Relaxed point defects in Mg2InSbN4 (Pmn21)

Each is one defect in a periodic cell, named by the atoms that it adds and removes. Nearby atoms may have rearranged, and its site needn't be the most stable one. Unless it was free, the lattice is the bulk crystal's, which may come from another functional.

One Mg vacancy (In8Mg15N32Sb8, charge -2), relaxed in r2SCAN:
63
Lattice="6.8313 5.9434 -5.4865 6.8313 -5.9434 -5.4865 -6.8313 5.9434 -5.4865" pbc="T T T"
Mg 5.118 4.947 -13.716
N 3.412 3.88 -13.16
N 5.046 6.923 -13.066
N 6.824 4.025 -12.993
Mg 5.116 0.992 -10.984
Mg 8.529 0.985 -10.989
Mg 11.974 0.987 -10.98
In 3.384 3.932 -10.976
Sb 6.817 3.97 -10.998
Mg 1.701 6.948 -10.978
Mg 5.148 6.941 -10.975
Sb 0.025 9.936 -10.99
N 6.849 2.052 -10.418
N -0.152 2.155 -10.393
N -0.024 7.989 -10.443
N 10.229 1.886 -10.257
N 1.596 4.986 -10.319
N 5.223 4.973 -10.331
N 3.431 7.85 -10.27
N 3.552 1.989 -10.224
Sb 10.267 1.946 -8.26
In 0.043 1.975 -8.3
Sb 3.413 1.967 -8.286
In -0.006 7.942 -8.273
Sb 3.421 7.909 -8.275
Mg 1.716 -0.974 -8.218
Mg 5.115 -0.986 -8.236
Mg 8.541 -0.995 -8.228
In 6.818 1.978 -8.238
Mg 5.115 4.946 -8.24
Mg -1.715 4.958 -8.236
Mg 1.712 4.955 -8.231
N 3.429 -2.073 -7.656
N -3.409 3.863 -7.688
N 3.408 3.891 -7.658
N 5.021 0.977 -7.577
N 8.644 0.984 -7.583
N -1.796 6.936 -7.588
N 1.804 6.939 -7.595
N 5.014 6.921 -7.585
N 6.824 -1.886 -7.501
N 1.817 0.998 -7.528
N 0 4.031 -7.511
N 6.824 4.02 -7.516
In 3.428 -2.006 -5.482
Sb 6.804 -1.94 -5.493
Mg 5.109 1.011 -5.505
In -3.44 3.991 -5.503
Sb -0.005 3.974 -5.513
In 3.422 3.966 -5.495
Mg 1.708 1 -5.421
N 1.609 -1.018 -4.857
N -0.011 2.08 -4.897
N 5.187 -0.931 -4.836
N 3.439 1.95 -4.782
N -1.612 4.959 -4.844
N 1.602 4.964 -4.835
N 5.226 4.96 -4.833
N -5.211 4.8 -4.744
Mg 1.708 -1.007 -2.752
Sb 3.397 1.95 -2.77
In 0.025 1.985 -2.673
N 1.801 0.942 -2.306

One Mg vacancy (In8Mg15N32Sb8, charge -1, atomic moments summing to 0.7 μB), relaxed in r2SCAN:
63
Lattice="6.8313 5.9434 -5.4865 6.8313 -5.9434 -5.4865 -6.8313 5.9434 -5.4865" pbc="T T T"
Mg 5.125 4.952 -13.728
N 3.413 3.883 -13.179
N 5.037 6.916 -13.058
N 6.82 4.022 -12.995
Mg 5.137 0.933 -11.028
Mg 8.518 0.988 -10.985
Mg 11.989 0.994 -10.981
In 3.373 4.013 -11.02
Sb 6.815 3.967 -11.004
Mg 5.142 6.937 -10.968
Mg 1.696 6.955 -10.976
Sb 0.034 9.948 -10.991
N 6.8 2.05 -10.41
N -0.111 2.148 -10.381
N -0.023 8.001 -10.449
N 10.229 1.887 -10.258
N 1.593 4.986 -10.317
N 5.209 4.952 -10.325
N 3.429 7.833 -10.261
N 3.596 2.028 -10.2
Sb 10.261 1.943 -8.259
In 0.012 1.984 -8.28
In 0.002 7.942 -8.282
Sb 3.421 7.906 -8.267
Mg 1.714 -0.993 -8.226
Mg 5.113 -0.999 -8.238
Mg 8.533 -0.992 -8.24
Sb 3.393 1.964 -8.184
In 6.832 1.99 -8.227
Mg -1.717 4.95 -8.246
Mg 1.702 4.963 -8.229
Mg 5.122 4.953 -8.232
N 3.426 -2.074 -7.655
N -3.406 3.858 -7.686
N 3.407 3.893 -7.665
N 5.021 0.98 -7.593
N 8.64 0.98 -7.582
N -1.796 6.933 -7.606
N 1.801 6.94 -7.586
N 5.021 6.924 -7.582
N 6.826 -1.891 -7.502
N 1.794 0.985 -7.534
N -0.001 4.032 -7.508
N 6.825 4.025 -7.515
In 3.423 -2.006 -5.485
Sb 6.803 -1.94 -5.498
Mg 5.12 1.011 -5.501
In -3.438 3.96 -5.503
Sb -0.005 3.965 -5.512
In 3.426 3.99 -5.483
Mg 1.701 0.991 -5.403
N -0.012 2.071 -4.899
N 1.601 -1.024 -4.847
N 5.188 -0.936 -4.844
N 3.439 1.957 -4.808
N -1.617 4.942 -4.842
N 1.597 4.965 -4.84
N 5.234 4.97 -4.838
N -5.195 4.814 -4.749
Sb 3.41 1.955 -2.797
Mg 1.715 -1.007 -2.74
In 0.027 1.984 -2.679
N 1.818 0.952 -2.303

One Sb vacancy (In8Mg16N32Sb7, charge -5), relaxed in r2SCAN:
63
Lattice="6.8313 5.9434 -5.4865 6.8313 -5.9434 -5.4865 -6.8313 5.9434 -5.4865" pbc="T T T"
Mg 5.077 4.945 -13.786
N 3.445 3.848 -13.139
N 4.961 6.871 -13.05
N 6.831 4.07 -13.021
Mg 5.122 0.943 -10.963
Mg 8.541 0.945 -10.961
Mg 1.69 0.964 -10.988
Mg 11.971 0.964 -10.988
In 3.399 3.957 -10.994
Sb 6.83 4.036 -11.008
Mg 1.698 6.965 -10.982
Mg 5.114 6.915 -10.946
Sb -0.001 3.929 -10.605
N 6.831 2.105 -10.472
N 1.705 5.041 -10.38
N -0.001 8.011 -10.394
N -0.001 1.906 -10.346
N 3.39 1.943 -10.272
N 10.271 1.944 -10.272
N 5.192 4.914 -10.303
N 3.39 7.849 -10.25
N 5.028 -0.818 -10.137
N 8.633 -0.817 -10.136
N -0.001 4.024 -8.396
Mg 1.752 -0.999 -8.3
Sb 3.428 1.95 -8.277
In 6.831 1.983 -8.303
Sb 10.232 1.951 -8.277
Mg -1.74 4.962 -8.255
Mg 1.739 4.962 -8.254
Sb 3.426 7.896 -8.26
Mg 5.167 -1.005 -8.171
Mg 8.494 -1.005 -8.17
Mg 5.115 4.961 -8.215
In 0 7.935 -8.215
In 0 1.99 -8.03
N 3.385 -2.095 -7.652
N -3.423 3.861 -7.671
N 3.421 3.86 -7.671
N 1.869 0.926 -7.563
N 5.055 1.048 -7.551
N 8.606 1.049 -7.551
N -1.8 6.94 -7.579
N 1.8 6.94 -7.578
N 5.027 6.934 -7.591
N 6.83 4.022 -7.537
N 6.831 -1.941 -7.267
In 3.429 -1.985 -5.507
Mg 1.715 0.972 -5.459
Mg 5.131 1.022 -5.496
In -3.243 3.985 -5.459
In 3.24 3.985 -5.459
Sb 6.83 3.975 -5.53
N -0.002 1.802 -5.003
N 5.124 -0.902 -4.893
N -5.216 4.911 -4.885
N 5.214 4.911 -4.885
N 1.635 -1.028 -4.816
N 3.438 1.906 -4.763
In -0.001 2.162 -2.954
Sb 3.404 1.952 -2.773
Mg 1.714 -0.982 -2.728
N 1.803 0.99 -2.104

One Sb vacancy (In8Mg16N32Sb7, charge -4, atomic moments summing to 0.7 μB), relaxed in r2SCAN:
63
Lattice="6.8313 5.9434 -5.4865 6.8313 -5.9434 -5.4865 -6.8313 5.9434 -5.4865" pbc="T T T"
Mg 5.091 4.948 -13.767
N 3.439 3.855 -13.159
N 6.83 4.061 -13.017
N 4.968 6.876 -13.044
Mg 1.686 0.97 -10.987
Mg 5.139 0.978 -10.976
Mg 8.522 0.978 -10.976
Mg 11.975 0.97 -10.987
In 3.405 3.946 -11.005
Sb 6.83 4.034 -11.006
Mg 1.703 6.96 -10.993
Mg 5.128 6.918 -10.941
Sb 0 3.922 -10.605
N 6.83 2.109 -10.461
N 1.71 5.032 -10.397
N -0.001 8.011 -10.405
N -0.001 1.905 -10.342
N 3.4 1.921 -10.264
N 10.261 1.922 -10.265
N 5.191 4.912 -10.305
N 3.395 7.851 -10.254
N 5.061 -0.819 -10.143
N 8.598 -0.819 -10.143
N -0.001 4.035 -8.396
Mg 1.738 -0.995 -8.281
Sb 3.419 1.958 -8.267
In 6.831 1.993 -8.292
Sb 10.242 1.957 -8.268
Mg -1.744 4.969 -8.279
Mg 1.741 4.97 -8.278
Sb 3.428 7.894 -8.262
Mg 5.115 4.96 -8.216
In -0.001 7.933 -8.228
Mg 5.183 -1.015 -8.131
Mg 8.478 -1.015 -8.131
In 0 1.996 -8.038
N 3.391 -2.088 -7.673
N -3.415 3.868 -7.661
N 3.414 3.868 -7.661
N 1.863 0.933 -7.557
N 5.049 1.038 -7.57
N 8.613 1.039 -7.57
N -1.8 6.94 -7.582
N 1.799 6.94 -7.582
N 5.021 6.928 -7.587
N 6.831 4.027 -7.526
N 6.831 -1.954 -7.263
In 3.424 -1.996 -5.518
Mg 1.702 0.975 -5.454
Mg 5.127 1.017 -5.507
In -3.262 3.963 -5.465
In 3.259 3.964 -5.464
Sb 6.83 3.979 -5.523
N -0.001 1.847 -4.989
N 5.119 -0.912 -4.911
N -5.202 4.916 -4.874
N 5.199 4.915 -4.874
N 1.637 -1.03 -4.818
N 3.434 1.908 -4.768
In -0.001 2.133 -2.925
Sb 3.403 1.951 -2.776
Mg 1.715 -0.983 -2.73
N 1.809 0.984 -2.1

One In vacancy (In7Mg16N32Sb8, charge -3), relaxed in r2SCAN:
63
Lattice="6.8313 5.9434 -5.4865 6.8313 -5.9434 -5.4865 -6.8313 5.9434 -5.4865" pbc="T T T"
Mg 5.13 4.979 -13.715
Sb 3.463 7.872 -13.713
N 3.414 3.864 -13.154
N 6.833 3.997 -13.017
N 4.888 6.815 -12.984
Mg 5.126 0.971 -10.978
Mg 8.541 0.971 -10.978
In 3.416 3.955 -10.978
Sb 6.832 3.98 -11.02
Mg 1.714 6.937 -11
Mg 5.171 6.964 -10.993
Mg 1.704 1 -10.943
Mg 11.963 0.999 -10.943
N 0.002 2.051 -10.883
N 6.833 2.063 -10.444
N 0.002 8.007 -10.411
N 5.234 4.949 -10.319
N 1.62 4.976 -10.318
N 3.413 7.858 -10.257
N 3.43 1.917 -10.249
N 10.237 1.917 -10.248
In 6.833 2 -8.26
Sb 3.422 7.896 -8.262
Mg 1.705 -0.963 -8.228
Mg 5.108 -0.95 -8.227
Mg 8.558 -0.951 -8.227
Sb 3.371 1.927 -8.228
Mg -1.693 4.915 -8.218
Mg 1.699 4.915 -8.218
Mg 5.115 4.944 -8.238
In 0.003 7.886 -8.229
N 3.422 -2.079 -7.667
N -3.426 3.874 -7.678
N 3.431 3.872 -7.678
N 5.067 1.03 -7.594
N 8.6 1.03 -7.594
N -1.811 6.924 -7.585
N 1.817 6.924 -7.584
N 4.985 6.886 -7.586
N 6.833 -1.781 -7.519
N 1.944 0.875 -7.499
N 6.833 4.047 -7.511
N 0.003 4.22 -7.451
In 3.418 -1.988 -5.491
Sb 6.833 -1.961 -5.514
Mg 1.662 1.02 -5.507
Mg 5.122 0.993 -5.514
In -3.394 3.954 -5.505
Sb 0.001 3.974 -5.535
In 3.397 3.954 -5.505
Sb 6.834 3.982 -5.512
N 1.599 -0.994 -4.833
N 5.215 -0.967 -4.831
N 3.421 1.914 -4.772
N 0.001 2.093 -4.793
N -5.213 4.941 -4.841
N 5.216 4.94 -4.841
N -1.625 4.961 -4.807
N 1.628 4.96 -4.808
Mg 1.72 -1 -2.751
Sb 3.414 1.952 -2.776
In 0.002 2.036 -2.547
N 1.851 0.943 -2.099

One In vacancy (In7Mg16N32Sb8, charge -2, atomic moments summing to 0.7 μB), loosely relaxed in r2SCAN:
63
Lattice="6.8313 5.9434 -5.4865 6.8313 -5.9434 -5.4865 -6.8313 5.9434 -5.4865" pbc="T T T"
Mg 5.136 4.947 -13.729
N 3.416 3.869 -13.157
N 6.833 3.996 -13.012
N 4.853 6.799 -12.958
Mg 1.699 1 -10.963
Mg 5.128 0.973 -10.982
Mg 8.539 0.972 -10.983
Mg 11.967 0.999 -10.966
In 3.411 3.961 -10.985
Sb 6.833 3.977 -11.016
Mg 1.711 6.934 -10.988
Mg 5.175 6.966 -10.944
N 0.001 2.047 -10.831
N 6.834 2.061 -10.432
N 0.002 8.008 -10.419
N 3.424 1.916 -10.252
N 10.244 1.917 -10.253
N 5.231 4.948 -10.324
N 1.62 4.973 -10.319
N 3.411 7.862 -10.26
In 6.834 1.994 -8.254
Sb 3.418 7.898 -8.264
Mg 1.7 -0.995 -8.241
Mg 5.112 -0.963 -8.231
Mg 8.554 -0.964 -8.231
Sb 3.396 1.958 -8.248
Sb 10.269 1.963 -8.25
Mg -1.688 4.923 -8.224
Mg 1.693 4.92 -8.224
Mg 5.118 4.948 -8.24
In 0.003 7.886 -8.238
N 3.419 -2.076 -7.672
N -3.422 3.881 -7.676
N 3.427 3.879 -7.676
N 5.049 1.018 -7.588
N 8.621 1.018 -7.588
N -1.809 6.927 -7.586
N 1.815 6.926 -7.587
N 4.989 6.894 -7.598
N 6.833 -1.789 -7.516
N 1.98 0.855 -7.473
N 6.834 4.037 -7.515
N 0.002 4.198 -7.456
In 3.422 -1.981 -5.5
Sb 6.833 -1.966 -5.509
Mg 1.661 1.022 -5.46
Mg 5.123 0.991 -5.502
In -3.397 3.96 -5.497
Sb 0.001 3.982 -5.533
In 3.399 3.959 -5.498
Sb 6.833 3.982 -5.516
N 1.602 -0.995 -4.837
N 5.214 -0.971 -4.833
N 3.424 1.919 -4.772
N 0.002 2.101 -4.805
N -5.217 4.949 -4.845
N 5.219 4.949 -4.845
N -1.625 4.964 -4.811
N 1.628 4.964 -4.811
Mg 1.717 -0.994 -2.753
Sb 3.419 1.956 -2.777
In 0.003 2.042 -2.561
N 1.847 0.952 -2.109

One interstitial N atom (In8Mg16N33Sb8, charge +1, atomic moments summing to 1.4 μB), loosely relaxed in r2SCAN:
65
Lattice="6.8313 5.9434 -5.4865 6.8313 -5.9434 -5.4865 -6.8313 5.9434 -5.4865" pbc="T T T"
Mg 5.102 4.895 -13.741
N 3.424 3.855 -13.169
N 5.027 6.879 -13.083
N 6.844 4.034 -13.031
Mg 1.76 0.956 -11.062
Mg 11.93 0.956 -11.063
Mg 5.139 0.996 -11.001
Mg 8.548 0.993 -11.002
In 3.449 3.933 -11.011
Sb 6.846 3.977 -11.031
Mg 5.143 6.927 -10.991
Mg 1.711 6.961 -11.011
N 0.013 1.987 -10.598
N 6.844 2.06 -10.449
N 1.641 4.969 -10.421
N 0.012 8.013 -10.425
N 3.419 1.903 -10.277
N 10.269 1.901 -10.279
N 5.238 4.949 -10.35
N 3.434 7.86 -10.295
In 0.014 1.569 -8.484
Mg 1.849 5.021 -8.358
Mg 1.756 -1.051 -8.254
Sb 3.421 1.953 -8.283
In 6.844 1.992 -8.271
Sb 10.267 1.952 -8.285
Mg 5.135 4.919 -8.266
Mg -1.819 5.026 -8.345
In 0.013 7.927 -8.254
Sb 3.435 7.904 -8.301
N 0.071 3.736 -8.223
Mg 5.1 -0.971 -8.147
Mg 8.585 -0.971 -8.146
N 3.432 -2.092 -7.678
N -3.376 3.867 -7.691
N 3.406 3.868 -7.688
N 1.833 0.932 -7.596
N 5.036 1.017 -7.591
N 8.652 1.017 -7.595
N -1.808 6.943 -7.611
N 1.831 6.933 -7.613
N 5.013 6.885 -7.641
N 6.842 -1.932 -7.543
N 6.845 4.028 -7.531
N -0.028 4.515 -7.208
In 3.412 -2.009 -5.519
Sb 6.848 -1.984 -5.529
Mg 1.713 0.984 -5.504
Mg 5.147 1.014 -5.52
In -3.401 3.953 -5.514
In 3.427 3.954 -5.513
Sb 6.845 3.978 -5.535
Sb 0.009 4.02 -5.17
N 1.621 -0.994 -4.862
N 5.224 -0.98 -4.918
N 0.012 2.063 -4.91
N -5.208 4.957 -4.855
N 5.234 4.957 -4.855
N 3.422 1.916 -4.809
N 1.667 4.992 -4.753
N -1.646 4.995 -4.748
Mg 1.724 -1.024 -2.778
Sb 3.419 1.963 -2.815
In 0.012 1.931 -2.678
N 1.842 0.943 -2.154

One interstitial N atom (In8Mg16N33Sb8, charge +3), loosely relaxed in r2SCAN:
65
Lattice="6.8313 5.9434 -5.4865 6.8313 -5.9434 -5.4865 -6.8313 5.9434 -5.4865" pbc="T T T"
N 6.833 5.594 -15.177
Mg 5.111 4.985 -13.472
N 3.42 3.879 -13.154
N 5.015 6.986 -13.028
N 6.832 4.015 -12.941
Mg 5.11 0.999 -11.005
Mg 8.554 0.999 -11.005
Mg 1.7 1.177 -11.001
Mg 11.962 1.179 -11.002
In 3.41 3.96 -10.969
Sb 6.83 3.957 -10.955
Mg 1.746 6.878 -10.976
Mg 5.155 6.935 -10.948
N 6.832 2.024 -10.475
N 0 2.159 -10.41
N -0.001 7.884 -10.396
N 1.63 4.959 -10.308
N 5.216 4.962 -10.344
N 1.124 -0.837 -10.162
N 12.538 -0.834 -10.161
N 3.428 1.923 -10.245
N 10.235 1.923 -10.244
N 3.404 7.859 -10.232
In 6.832 1.826 -8.361
Sb 3.437 1.952 -8.257
Sb 10.228 1.952 -8.256
Mg 5.097 4.984 -8.281
Mg 5.107 -0.993 -8.203
Mg 8.556 -0.993 -8.203
In 0 2.018 -8.229
Mg -1.704 4.966 -8.244
Mg 1.705 4.967 -8.243
Sb -3.407 7.909 -8.228
In 0 7.933 -8.171
Sb 3.408 7.909 -8.228
Mg 1.72 -0.958 -7.988
N 3.411 -2.064 -7.668
N -3.446 3.891 -7.652
N 6.831 3.952 -7.687
N 5.031 0.984 -7.564
N 8.634 0.984 -7.564
N 3.448 3.891 -7.65
N -1.806 6.924 -7.591
N 1.808 6.925 -7.591
N 5.031 6.927 -7.564
N 6.831 -1.884 -7.511
N 1.819 1.041 -7.543
N 0.001 4.059 -7.486
Sb 6.829 3.664 -5.776
In -3.145 3.811 -5.569
In 3.147 3.811 -5.566
In 3.42 -1.984 -5.482
Sb 6.832 -1.892 -5.517
Mg 5.085 0.932 -5.489
Mg 1.676 0.99 -5.463
Sb -0.001 4.013 -5.498
N 1.614 -0.982 -4.857
N 0 2.104 -4.903
N 5.201 -0.986 -4.822
N -1.602 4.999 -4.801
N 1.601 4.998 -4.801
N 3.427 1.914 -4.745
Mg 1.734 -0.96 -2.794
In 0.001 2.023 -2.733
N 1.802 0.983 -2.076

One interstitial N atom (In8Mg16N33Sb8, charge -1), loosely relaxed in r2SCAN:
65
Lattice="6.8313 5.9434 -5.4865 6.8313 -5.9434 -5.4865 -6.8313 5.9434 -5.4865" pbc="T T T"
Mg 5.162 4.957 -13.708
Sb 3.449 7.915 -13.716
N 3.463 3.846 -13.191
N 6.869 4.016 -13.004
N 5.056 6.927 -13.047
Mg 1.725 1.036 -10.967
Mg 5.195 0.991 -10.967
Mg 11.951 0.989 -10.981
In 3.59 3.895 -11.021
Sb 6.896 3.975 -11.004
Mg 5.113 6.921 -10.951
Mg 1.775 7.006 -10.972
Mg 8.558 0.976 -10.925
N -0.006 2.054 -10.409
N 6.872 2.07 -10.387
N 0.029 8.087 -10.434
N 5.337 4.953 -10.323
N 3.48 8.006 -10.276
N 3.469 1.874 -10.232
N 10.262 1.895 -10.224
N 0.96 5.309 -10.088
N 2.446 5.294 -10.099
Mg -1.651 4.944 -8.252
Mg 5.087 4.948 -8.259
In 0.053 7.906 -8.273
Sb 3.42 7.901 -8.292
Mg 1.737 -0.992 -8.247
Mg 5.138 -0.992 -8.226
Mg 8.573 -0.998 -8.19
In 0.03 1.995 -8.221
Sb 3.454 1.953 -8.225
In 6.857 2.013 -8.207
Mg 1.779 4.98 -8.184
N 3.433 -2.069 -7.689
N -3.382 3.895 -7.66
N 1.832 0.972 -7.576
N 5.071 0.973 -7.564
N 8.662 0.993 -7.576
N 3.455 3.832 -7.576
N -1.756 6.916 -7.575
N 5.028 6.925 -7.59
N 6.848 -1.937 -7.51
N 0.042 4.017 -7.465
N 6.842 4.072 -7.516
N 1.835 6.978 -7.504
In 3.36 -2.036 -5.527
Sb 6.676 -1.965 -5.508
Mg 1.735 0.978 -5.487
Mg 5.199 0.968 -5.473
Sb 0.03 3.962 -5.477
Sb 6.848 4.043 -5.516
In -3.38 4.057 -5.49
In 3.453 3.933 -5.43
N 0.029 2.038 -4.909
N 1.644 -0.983 -4.827
N 5.06 -1.012 -4.849
N 3.458 1.877 -4.767
N 1.64 4.938 -4.797
N -5.21 5.023 -4.841
N -1.551 4.991 -4.813
N 5.238 4.992 -4.815
Sb 3.458 1.925 -2.779
Mg 1.742 -0.99 -2.746
In 0.019 1.961 -2.741
N 1.84 0.981 -2.081

One interstitial N atom (In8Mg16N33Sb8, charge -3), loosely relaxed in r2SCAN:
65
Lattice="6.8313 5.9434 -5.4865 6.8313 -5.9434 -5.4865 -6.8313 5.9434 -5.4865" pbc="T T T"
Sb 3.418 7.929 -13.667
Mg 5.136 4.941 -13.635
N 3.418 3.882 -13.082
N 6.881 3.99 -13.066
N 5.02 6.927 -13.009
Sb 6.973 3.895 -11.063
Mg 1.665 1.081 -10.964
Mg 5.171 1.08 -10.964
Mg 8.559 0.94 -10.917
Mg 11.94 0.941 -10.918
Mg 1.876 6.871 -10.858
Mg 4.958 6.869 -10.857
In 3.418 4.13 -10.827
N 0.024 7.993 -10.452
N -0.064 2.018 -10.355
N 6.9 2.018 -10.357
N 1.39 4.859 -10.424
N 5.446 4.856 -10.425
N 3.415 8.265 -10.409
N 10.249 1.866 -10.176
N 3.418 1.961 -10.236
N 3.421 5.951 -9.474
Mg 1.86 5.049 -8.355
Mg 4.978 5.049 -8.355
Sb 3.416 7.716 -8.439
Mg 1.758 -1.052 -8.275
Mg 5.079 -1.051 -8.274
Mg -1.683 4.96 -8.277
In 0.031 7.9 -8.271
Sb 3.417 1.918 -8.23
In 0.002 1.993 -8.182
In 6.835 1.993 -8.184
Sb -3.414 7.921 -8.209
Mg 8.531 -1.002 -8.147
N 3.419 -2.17 -7.727
N -3.413 3.948 -7.739
N 6.787 -1.953 -7.578
N 1.802 0.925 -7.577
N 5.034 0.927 -7.578
N 3.417 3.776 -7.571
N -1.798 6.931 -7.571
N 8.648 0.984 -7.523
N 0.051 4.062 -7.519
N 6.784 4.062 -7.519
N 1.749 6.997 -7.461
N 5.085 6.999 -7.461
In 3.418 -2.101 -5.583
Sb 6.696 -2.047 -5.575
In -3.414 4.233 -5.572
Mg 1.698 0.953 -5.487
Mg 5.137 0.953 -5.488
Sb 0.005 3.993 -5.514
Sb 6.831 3.993 -5.514
In 3.417 3.912 -5.443
N -0.023 2.049 -4.964
N 1.702 -1.024 -4.869
N 5.134 -1.023 -4.87
N -5.284 5.077 -4.856
N -1.544 5.076 -4.856
N 1.623 4.909 -4.766
N 5.21 4.91 -4.767
N 3.417 1.871 -4.722
Mg 1.687 -0.983 -2.79
In -0.026 1.958 -2.784
N 1.803 0.988 -2.084

One interstitial N atom (In8Mg16N33Sb8, charge +2, atomic moments summing to 0.7 μB), loosely relaxed in r2SCAN:
65
Lattice="6.8313 5.9434 -5.4865 6.8313 -5.9434 -5.4865 -6.8313 5.9434 -5.4865" pbc="T T T"
Mg 5.107 4.896 -13.74
N 3.425 3.859 -13.173
N 5.037 6.896 -13.089
N 6.844 4.036 -13.026
Mg 1.766 0.949 -11.051
Mg 11.925 0.95 -11.05
Mg 5.147 0.997 -11.007
Mg 8.54 0.997 -11.008
In 3.461 3.92 -11.022
Sb 6.844 3.976 -11.027
Mg 5.136 6.916 -10.992
Mg 1.708 6.964 -11.022
N 0.014 2.003 -10.577
N 6.844 2.059 -10.451
N 1.63 4.951 -10.438
N 0.013 8.012 -10.435
N 3.425 1.898 -10.285
N 10.263 1.896 -10.285
N 5.233 4.945 -10.347
N 3.433 7.851 -10.29
In 0.019 1.55 -8.481
Mg -1.93 5.097 -8.417
Mg 1.967 5.097 -8.433
Mg 1.75 -1.05 -8.253
Sb 3.425 1.953 -8.298
In 6.846 1.995 -8.276
Sb 10.271 1.956 -8.298
Mg 5.144 4.913 -8.265
In 0.013 7.942 -8.267
Sb 3.442 7.914 -8.297
Mg 5.075 -0.959 -8.146
Mg 8.609 -0.958 -8.15
N 0.058 3.82 -8.103
N 3.429 -2.087 -7.68
N -3.37 3.869 -7.696
N 3.398 3.867 -7.699
N 6.842 -1.945 -7.598
N 1.83 0.947 -7.604
N 5.033 1.017 -7.597
N 8.661 1.019 -7.601
N -1.804 6.947 -7.617
N 1.829 6.941 -7.619
N 5.002 6.876 -7.624
N 6.845 4.023 -7.529
N -0.013 4.536 -7.141
Sb 6.842 -1.988 -5.574
In 3.396 -2.023 -5.528
Mg 1.721 0.972 -5.509
Mg 5.149 1.02 -5.531
In -3.419 3.94 -5.52
In 3.441 3.94 -5.524
Sb 6.842 3.98 -5.535
Sb 0.006 3.978 -4.992
N 1.622 -0.998 -4.86
N 5.228 -0.995 -4.937
N 0.012 2.027 -4.887
N -5.209 4.952 -4.852
N 5.23 4.952 -4.852
N 3.422 1.908 -4.808
N -1.653 4.983 -4.764
N 1.667 4.981 -4.775
Mg 1.715 -1.03 -2.778
Sb 3.416 1.972 -2.815
In 0.013 1.861 -2.649
N 1.857 0.934 -2.138

One interstitial N atom (In8Mg16N33Sb8, charge -2, atomic moments summing to 0.7 μB), loosely relaxed in r2SCAN:
65
Lattice="6.8313 5.9434 -5.4865 6.8313 -5.9434 -5.4865 -6.8313 5.9434 -5.4865" pbc="T T T"
Sb 3.417 7.909 -13.679
Mg 5.136 4.939 -13.65
N 3.418 3.883 -13.104
N 6.881 3.997 -13.055
N 5.022 6.922 -13.01
Sb 6.958 3.889 -11.055
Mg 5.158 1.05 -10.971
Mg 1.677 1.052 -10.971
Mg 8.55 0.94 -10.911
Mg 11.953 0.944 -10.906
In 3.42 4.09 -10.879
Mg 1.798 6.875 -10.888
Mg 5.017 6.863 -10.873
N -0.045 2.015 -10.357
N 6.885 2.007 -10.364
N 5.417 4.843 -10.415
N 1.426 4.856 -10.416
N 0.014 7.99 -10.445
N 3.417 1.952 -10.254
N 3.391 8.157 -10.339
N 10.25 1.869 -10.187
N 3.441 6.042 -9.506
Mg 1.804 5.06 -8.352
Mg 1.754 -1.03 -8.26
Mg 5.084 -1.029 -8.257
Sb 3.417 1.949 -8.252
Mg -1.692 4.956 -8.264
Mg 5.047 5.059 -8.347
Sb 3.418 7.765 -8.333
In 0.019 7.909 -8.265
Mg 8.532 -1.004 -8.165
In 0.001 1.995 -8.186
In 6.831 1.998 -8.193
N 3.419 -2.141 -7.699
N -3.412 3.916 -7.709
N 6.79 -1.943 -7.564
N 1.813 0.955 -7.579
N 5.023 0.956 -7.581
N 3.421 3.844 -7.644
N -1.804 6.93 -7.58
N 8.64 0.98 -7.531
N 0.041 4.06 -7.516
N 6.799 4.06 -7.515
N 1.747 6.989 -7.459
N 5.09 6.995 -7.451
Sb 6.714 -2.048 -5.563
In -3.414 4.153 -5.552
In 3.421 -2.077 -5.547
Mg 1.701 0.959 -5.488
Mg 5.127 0.961 -5.49
In 3.418 3.934 -5.486
Sb 0.003 3.983 -5.515
Sb 6.831 3.984 -5.514
N -0.024 2.044 -4.957
N 1.683 -1.022 -4.861
N 5.154 -1.017 -4.86
N -5.258 5.034 -4.852
N -1.572 5.03 -4.851
N 1.62 4.907 -4.78
N 5.215 4.911 -4.779
N 3.414 1.896 -4.746
Mg 1.699 -0.987 -2.778
In -0.015 1.97 -2.776
Sb 3.418 1.979 -2.744
N 1.807 0.988 -2.095

One interstitial Mg atom (In8Mg17N32Sb8, charge +2), loosely relaxed in r2SCAN:
65
Lattice="6.8313 5.9434 -5.4865 6.8313 -5.9434 -5.4865 -6.8313 5.9434 -5.4865" pbc="T T T"
Mg 4.932 4.83 -13.582
N 5.151 6.902 -13.168
N 3.313 3.811 -13.109
N 6.845 4.138 -13.082
Mg 1.791 1.021 -11.061
Mg 11.899 1.019 -11.062
Mg 5.142 1.027 -10.991
Mg 8.549 1.025 -10.991
Sb 0.015 3.924 -10.978
Sb 6.846 4.017 -11.044
Mg 1.719 6.909 -10.976
Mg 5.152 6.955 -11.018
In 3.404 3.938 -10.941
N 6.846 2.101 -10.47
N 5.224 4.977 -10.383
N 0.014 7.971 -10.427
N 0.014 1.983 -10.289
N 1.603 4.927 -10.301
N 3.432 7.877 -10.29
N 3.438 1.911 -10.249
N 10.252 1.909 -10.249
Mg 0.018 0.082 -9.175
Sb 3.407 1.94 -8.262
Sb 10.282 1.941 -8.261
In 6.845 1.951 -8.288
Mg 5.13 4.918 -8.284
Sb 3.463 7.882 -8.29
In 0.016 7.962 -8.253
Mg 5.163 -0.995 -8.187
Mg 8.528 -0.995 -8.187
Mg -1.724 5.026 -8.22
Mg 1.753 5.025 -8.222
Mg 1.928 -1.112 -8.089
In 0.013 2.337 -8.037
N 1.708 0.957 -7.681
N -3.383 3.863 -7.662
N 3.411 3.862 -7.662
N 3.548 -2.133 -7.62
N 5.021 0.981 -7.573
N 8.669 0.981 -7.573
N 6.845 3.998 -7.561
N 5.056 6.88 -7.628
N -1.8 6.987 -7.593
N 1.83 6.985 -7.593
N 6.845 -1.975 -7.486
N 0.014 4.282 -7.41
Sb 6.847 3.896 -5.584
In 3.457 -2.007 -5.452
Mg 1.708 1.013 -5.53
Mg 5.141 0.964 -5.489
In -3.406 3.986 -5.482
In 3.435 3.987 -5.483
Sb 0.013 4.089 -5.418
N 0.014 2.126 -4.994
N 1.637 -0.966 -4.897
N 5.257 -1.017 -4.813
N 3.428 1.934 -4.804
N -5.289 4.988 -4.774
N -1.627 5.016 -4.782
N 1.654 5.015 -4.782
N 5.32 4.987 -4.772
Mg 1.729 -1.025 -2.797
Sb 3.397 1.938 -2.803
In 0.014 1.957 -2.805
N 1.803 0.936 -2.142
